Relaxed surfaces of VPd2Co3 (C2/m)

Miller indices refer to the conventional cell with roughly a = 11.3 Å, b = 3.8 Å, c = 7.1 Å, beta = 90.3°. A slab's termination, or an adsorbate's site, needn't be the most stable one. Unless it was free, the lattice is the bulk crystal's, which may come from another functional.

A (001) slab (12 Co, 8 Pd and 4 V atoms, net moment 14.2 μB), relaxed in r2SCAN:
24
Lattice="3.6775 0 0 -1.8387 5.6364 0 0 0 27.2662" pbc="T T F"
Pd 1.839 2.718 7.294
Pd 0 4.778 7.263
V 0 0.929 7.468
Co 1.839 4.646 9.137
Co 1.839 0.906 9.155
Co 0 2.859 9.158
Co 0 0.946 10.752
Co 1.839 2.783 10.758
Co 0 4.722 10.767
V 1.839 4.67 12.524
Pd 1.839 0.884 12.63
Pd 0 2.862 12.604
Pd 0 4.753 14.636
V 0 0.967 14.742
Pd 1.839 2.774 14.662
Co 1.839 0.914 16.499
Co 0 2.853 16.508
Co 1.839 4.691 16.515
Co 0 0.99 18.129
Co 1.839 2.778 18.108
Co 0 4.731 18.111
V 1.839 4.708 19.798
Pd 1.839 0.858 20.003
Pd 0 2.918 19.972

A (31-2) slab (30 Co, 20 Pd and 10 V atoms, net moment 35.8 μB), relaxed in r2SCAN:
60
Lattice="7.8865 0 0 2.7427 9.0407 0 0 0 23.2984" pbc="T T F"
Pd 3.419 8.761 7.237
Pd 8.601 8.774 7.204
Pd 7.18 6.365 7.284
Co 1.921 2.047 7.435
Co 7.284 2.022 7.438
Pd 2.045 6.324 7.362
V 6.035 8.876 7.363
Co 4.628 2.086 7.453
V 4.617 6.216 7.49
Co 3.325 4.065 7.624
Co 5.979 4.111 7.578
Co 8.564 4.162 7.604
V 0.706 1.257 9.387
Pd 3.287 1.249 9.478
Pd 5.984 1.217 9.481
Co 2.018 3.545 9.496
Co 7.25 3.5 9.475
Co 4.708 3.551 9.506
V 9.926 7.776 9.46
Pd 4.651 7.863 9.511
Co 3.355 5.615 9.601
Co 6.04 5.593 9.559
Co 8.587 5.565 9.572
Pd 7.37 7.851 9.562
Pd 7.235 0.266 11.616
Pd 8.575 2.707 11.554
V 6.001 2.792 11.589
Co 2.058 5.019 11.59
Co 4.702 5.018 11.568
Co 7.33 5.012 11.607
Pd 2.053 0.35 11.744
V 4.628 0.265 11.709
Pd 3.394 2.79 11.682
Co 3.426 7.078 11.708
Co 6.042 7.085 11.691
Co 8.669 7.079 11.73
Pd 6.002 4.247 13.737
Co 2.13 6.482 13.697
Co 4.784 6.532 13.727
Co 7.331 6.505 13.739
Pd 4.645 1.84 13.818
Pd 7.341 1.807 13.82
Pd 8.72 4.234 13.787
V 3.446 4.321 13.838
Co 8.663 8.546 13.792
Co 3.467 8.552 13.802
Co 6.122 8.597 13.823
V 2.036 1.799 13.912
Co 4.808 7.935 15.695
Co 7.392 7.986 15.72
Co 10.046 8.032 15.674
Co 6.001 0.97 15.846
V 8.754 5.881 15.809
Co 0.821 1.009 15.864
Co 3.345 1.035 15.861
V 7.337 3.221 15.935
Pd 3.439 5.773 15.937
Pd 6.191 5.732 16.014
Pd 2.066 3.337 16.062
Pd 4.77 3.323 16.094
